Relaxed structures: Fm-3m Pt(111) on Im-3m Li(111)

3 cells of Pt(111) on 1 of Li(111), with [11-2] along [10-1]; the film is strained by +1.9% and +1.9% in the plane and −2.4% along its normal. The learned potential PET-MAD placed the film on the substrate, for up to three pairs of terminations. DFT then relaxed up to 6 Å on each side of the interface, with the rest of the substrate held and the rest of the film rigid, and the same atoms of each slab alone.

The interface (Li12Pt18), relaxed in r2SCAN+rVV10:
30
Lattice="4.9128 0 0 -2.4564 4.2546 0 0 0 36" pbc="T T F"
Li 2.465 1.431 6.529
Li 0.008 2.849 7.869
Li 0.005 0.006 8.527
Li 2.463 1.425 9.554
Li 0.006 2.839 10.686
Li 0 0 11.559
Li 2.458 1.405 12.902
Li 0.001 2.819 13.67
Li 2.459 4.233 14.269
Li 4.051 1.443 16.485
Li 1.628 2.7 16.48
Li -0.71 4.222 16.482
Pt 0.019 2.788 18.442
Pt 2.477 4.205 18.381
Pt 2.477 1.367 18.457
Pt 4.12 1.359 20.701
Pt 1.66 2.792 20.701
Pt -0.808 4.199 20.702
Pt 0.839 1.365 22.91
Pt 3.295 2.783 22.91
Pt 0.839 4.202 22.909
Pt 2.482 1.375 25.087
Pt 0.026 2.794 25.087
Pt -2.43 4.212 25.087
Pt -0.792 1.377 27.28
Pt 1.665 2.795 27.28
Pt -0.792 4.213 27.28
Pt 0.845 1.38 29.513
Pt -1.611 2.798 29.513
Pt 0.845 4.217 29.513

The strained slab of Fm-3m Pt(111) alone (Pt18), relaxed in r2SCAN+rVV10:
18
Lattice="4.9128 0 0 -2.4564 4.2546 0 0 0 25.6" pbc="T T F"
Pt 2.461 1.336 7.309
Pt 0.004 2.754 7.309
Pt 2.461 4.172 7.309
Pt 4.099 1.337 9.539
Pt 1.643 2.755 9.539
Pt -0.814 4.173 9.539
Pt 0.832 1.351 11.723
Pt 3.288 2.769 11.723
Pt 0.832 4.187 11.723
Pt 2.472 1.355 13.898
Pt 0.016 2.773 13.898
Pt 2.472 4.191 13.898
Pt 4.11 1.356 16.091
Pt 1.654 2.774 16.091
Pt -0.802 4.193 16.091
Pt 0.835 1.359 18.324
Pt 3.291 2.777 18.324
Pt 0.835 4.196 18.324
